Relaxed surfaces of Sb2W2O11 (R32)

Miller indices refer to the conventional cell with roughly a = 5.2 Å, c = 25.8 Å. A slab's termination, or an adsorbate's site, needn't be the most stable one. Unless it was free, the lattice is the bulk crystal's, which may come from another functional.

A (0001) slab (22 O, 4 Sb and 4 W atoms), relaxed in r2SCAN+rVV10:
30
Lattice="5.32 0 0 -2.66 4.6072 0 0 0 32.7133" pbc="T T F"
O 0 0 7.48
W 0 0 9.17
O 0.58 1.633 9.699
O -1.536 3.289 9.699
O 0.956 4.293 9.699
Sb 0 3.071 10.981
O -0.985 1.71 11.94
O 1.671 2.899 11.94
O -0.686 4.605 11.94
Sb 2.66 1.536 12.891
O 3.648 0.355 14.182
O 1.144 1.271 14.182
O 3.189 2.982 14.182
W 0 0 14.752
O 0 3.071 16.253
O 0 0 16.46
W 0 3.071 17.961
O 3.189 0.09 18.531
O 1.144 1.801 18.531
O 3.648 2.717 18.531
Sb 2.66 1.536 19.822
O 1.671 0.172 20.774
O 4.335 1.361 20.774
O 1.974 3.074 20.774
Sb 0 0 21.733
O 0.58 1.439 23.014
O -1.704 3.386 23.014
O 1.124 4.39 23.014
W 0 3.071 23.543
O 0 3.071 25.234

A (0001) slab (33 O, 6 Sb and 6 W atoms), relaxed in r2SCAN+rVV10 with the first 17 atoms held:
45
Lattice="5.32 0 0 -2.66 4.6072 0 0 0 41.6094" pbc="T T F"
O 0 3.071 16.266
O 0 0 16.447
W 0 3.071 17.976
O 3.188 0.089 18.551
O 1.143 1.802 18.551
O 3.649 2.716 18.551
Sb 2.66 1.536 19.845
O 1.669 0.181 20.805
O 4.329 1.355 20.805
O 1.982 3.071 20.805
Sb 0 0 21.764
O 0.528 1.447 23.058
O -1.671 3.427 23.058
O 1.143 4.341 23.058
W 0 3.071 23.633
O 2.66 1.536 25.162
O 0 3.071 25.343
O 0 0 7.475
W 0 0 9.165
O 0.581 1.633 9.694
O -1.536 3.288 9.694
O 0.956 4.294 9.694
Sb 0 3.071 10.974
O -0.984 1.709 11.933
O 1.672 2.901 11.933
O -0.688 4.605 11.933
Sb 2.66 1.536 12.883
O 3.646 0.352 14.173
O 1.142 1.274 14.173
O 3.192 2.981 14.173
W 0 0 14.74
W 2.66 1.536 26.869
O 3.802 0.262 27.436
O 0.986 1.183 27.436
O 3.192 3.162 27.436
Sb 0 0 28.726
O -0.688 1.538 29.677
O 1.672 3.242 29.677
O -0.984 4.434 29.677
Sb 0 3.071 30.635
O 0.956 1.849 31.916
O -1.536 2.855 31.916
O 0.581 4.51 31.916
W 2.66 1.536 32.444
O 2.66 1.536 34.134
